Relaxed structures from a DFT study of O2 on Se's site in free-standing monolayer 1T-PtSe2

They can include metastable forms and reference structures, such as a clean host or a free molecule. Learned potentials proposed many of the starting structures, and made any amorphous part.

A slab (O2Pt25Se49, charge -1, net moment 1 μB), relaxed in rev-vdW-DF2:
76
Lattice="18.5935 0 0 -9.2967 16.1024 0 0 0 19" pbc="T T F"
Se 16.735 1.048 7.909
Se 0.031 4.323 7.875
Se -1.904 7.53 7.93
Se 9.3 1.076 8.03
Se 13.011 1.078 7.979
Se 11.137 4.31 8.028
Se 14.884 4.285 7.979
Se 1.906 7.505 8.043
Se 12.971 7.528 8.023
Se -3.753 10.736 7.979
Se 0.011 10.729 7.983
Se 5.587 13.946 8.022
Se -5.617 13.966 8.021
Se -1.852 13.964 8.002
Se 1.876 13.955 8.008
Se 1.921 1.137 8.102
Se 5.614 1.08 8.094
Se 7.387 4.31 8.113
Se 9.246 7.522 8.124
Se 3.733 10.722 8.057
Se 7.423 10.727 8.105
Se 11.115 10.758 8.082
Se 9.298 13.995 8.09
Se 5.548 7.48 8.157
Se 3.627 4.188 8.293
Pt -1.813 3.206 9.18
Pt 11.174 0.002 9.332
Pt 14.887 0.015 9.29
Pt -0.008 0.092 9.303
Pt 13.038 3.227 9.316
Pt 14.872 6.431 9.299
Pt -0.035 6.462 9.252
Pt -1.875 9.663 9.288
Pt -3.725 12.876 9.313
Pt 0.008 12.875 9.321
Pt 1.617 3.243 9.418
Pt 9.304 3.224 9.371
Pt 11.151 6.439 9.384
Pt 1.854 9.658 9.352
Pt 5.56 9.655 9.431
Pt 9.279 9.681 9.434
Pt 13.004 9.668 9.352
Pt -7.455 12.931 9.403
Pt 3.727 12.886 9.354
Pt 7.444 12.927 9.397
Pt -5.533 16.096 9.416
Pt -1.825 16.082 9.377
Pt 5.583 3.171 9.518
Pt 3.666 6.403 9.485
Pt 7.408 6.43 9.473
O -0.139 2.239 10.116
Se 14.964 2.167 10.582
Se -1.831 5.313 10.569
Se -3.708 8.586 10.635
Se -0.04 8.58 10.623
Se -1.863 11.797 10.627
Se 7.521 2.106 10.747
Se 11.19 2.15 10.656
Se 9.313 5.35 10.732
Se 1.667 5.391 10.723
Se 13.047 5.36 10.66
Se 3.672 8.607 10.746
Se 11.168 8.594 10.712
Se -5.566 11.819 10.673
Se 1.85 11.812 10.665
Se 5.574 11.835 10.708
Se 9.293 11.85 10.738
Se -3.666 14.965 10.702
Se 0.041 15.003 10.673
Se -7.475 15.124 10.703
Se 3.742 15.051 10.653
Se 7.448 15.138 10.659
Se 5.542 5.343 10.825
Se 7.422 8.599 10.772
Se 4.129 1.83 11.013
O 2.566 2.609 11.125

A slab (O2Pt25Se49, charge -2), relaxed in r2SCAN+rVV10:
76
Lattice="18.4222 0 0 -9.2111 15.9541 0 0 0 19" pbc="T T F"
Se 9.197 13.456 7.81
Se 0.028 4.357 7.945
Se -1.89 7.487 7.941
Se 12.923 1.085 8.042
Se 14.739 4.236 8.01
Se 12.837 7.436 8
Se -3.729 10.645 7.965
Se 7.342 10.579 8.045
Se 11.015 10.606 8.01
Se 0.013 10.659 7.977
Se 5.55 13.842 8.033
Se -5.575 13.863 8.017
Se -1.841 13.859 8.005
Se 1.867 13.851 8.017
Se 5.534 1.087 8.145
Se 9.217 1.078 8.071
Se 16.688 1.081 8.094
Se 11.046 4.241 8.077
Se 9.158 7.398 8.101
Se 1.894 7.462 8.063
Se 3.708 10.631 8.054
Se 7.319 4.243 8.157
Se 5.497 7.383 8.153
Se 1.803 1.163 8.266
Se 3.589 4.145 8.342
Pt -1.776 3.272 9.282
Pt -3.697 6.402 9.303
Pt -0.038 6.469 9.298
Pt -1.862 9.606 9.282
Pt 12.885 9.56 9.325
Pt 7.372 12.74 9.334
Pt 11.033 12.746 9.328
Pt -3.703 12.768 9.3
Pt 0.008 12.777 9.32
Pt 11.085 0.009 9.364
Pt 14.794 0.02 9.351
Pt 9.222 3.184 9.422
Pt 12.934 3.195 9.376
Pt 11.044 6.37 9.388
Pt 5.504 9.547 9.417
Pt 1.84 9.601 9.355
Pt 9.192 9.555 9.375
Pt 3.705 12.78 9.351
Pt -9.197 15.931 9.407
Pt -1.819 15.942 9.401
Pt 1.57 3.306 9.515
Pt 3.636 6.371 9.505
Pt 7.34 6.357 9.481
Pt -5.521 15.951 9.464
Pt 5.519 3.141 9.57
O -0.169 2.732 10.415
Se 14.853 2.163 10.649
Se -1.838 5.379 10.62
Se -3.656 8.528 10.646
Se -0.045 8.573 10.643
Se -1.851 11.712 10.617
Se 7.41 14.866 10.641
Se 11.095 2.121 10.712
Se 12.931 5.337 10.677
Se 7.356 8.517 10.748
Se 11.064 8.514 10.682
Se -5.517 11.699 10.65
Se 1.835 11.728 10.662
Se 5.521 11.714 10.702
Se 9.208 11.693 10.66
Se -7.412 14.849 10.684
Se -3.643 14.817 10.706
Se 0.038 14.87 10.685
Se 3.719 14.904 10.673
Se 7.446 2.079 10.792
Se 9.229 5.303 10.763
Se 1.665 5.455 10.783
Se 3.617 8.548 10.768
Se 5.486 5.312 10.851
Se 4.043 1.825 11.05
O 2.526 2.639 11.19

A slab (O2Pt25Se49, charge -2), relaxed in rev-vdW-DF2:
76
Lattice="18.5935 0 0 -9.2967 16.1024 0 0 0 19" pbc="T T F"
Se 14.881 4.276 7.948
Se 0.033 4.381 7.875
Se 12.961 7.51 7.949
Se -1.908 7.55 7.888
Se -3.758 10.742 7.915
Se 0.013 10.748 7.925
Se 9.288 13.752 7.858
Se 9.301 1.083 8.009
Se 13.036 1.088 7.977
Se 16.818 1.074 8.002
Se 11.143 4.284 8.005
Se 1.913 7.525 8.009
Se 3.738 10.725 8
Se 7.411 10.681 8.007
Se 11.118 10.711 7.975
Se -5.624 13.993 7.971
Se -1.858 13.983 7.952
Se 1.883 13.974 7.962
Se 5.596 13.969 7.978
Se 5.59 1.091 8.083
Se 7.385 4.284 8.09
Se 5.547 7.457 8.099
Se 9.243 7.485 8.052
Se 1.841 1.161 8.183
Se 3.619 4.179 8.281
Pt -1.797 3.281 9.203
Pt -0.036 6.515 9.235
Pt -1.878 9.688 9.233
Pt 11.184 0.006 9.306
Pt 14.918 0.019 9.29
Pt 13.048 3.226 9.308
Pt 11.149 6.43 9.331
Pt 14.865 6.454 9.252
Pt 13.008 9.648 9.277
Pt 1.856 9.682 9.304
Pt 9.278 9.654 9.339
Pt -3.735 12.886 9.252
Pt 0.007 12.891 9.268
Pt 3.736 12.896 9.299
Pt 7.441 12.887 9.303
Pt 11.137 12.892 9.302
Pt -1.834 16.087 9.346
Pt 9.306 16.06 9.316
Pt 9.305 3.216 9.355
Pt 1.593 3.314 9.448
Pt 7.407 6.418 9.424
Pt 5.552 9.634 9.366
Pt -5.563 16.1 9.409
Pt 5.574 3.171 9.508
Pt 3.667 6.422 9.452
O -0.166 2.608 10.279
Se 11.194 2.145 10.646
Se 14.985 2.185 10.579
Se -1.841 5.399 10.562
Se 13.052 5.378 10.62
Se -3.695 8.61 10.598
Se -0.044 8.636 10.591
Se 11.169 8.591 10.635
Se -5.568 11.806 10.599
Se -1.868 11.817 10.568
Se 1.852 11.832 10.611
Se 5.574 11.822 10.645
Se 9.292 11.817 10.626
Se 0.039 15.006 10.634
Se 3.749 15.043 10.621
Se 7.463 15.037 10.613
Se 7.517 2.101 10.732
Se 9.314 5.351 10.698
Se 1.669 5.474 10.726
Se 3.656 8.628 10.717
Se 7.422 8.594 10.701
Se -7.474 15.02 10.657
Se -3.674 14.958 10.661
Se 5.538 5.356 10.794
Se 4.096 1.843 11.002
O 2.556 2.661 11.142
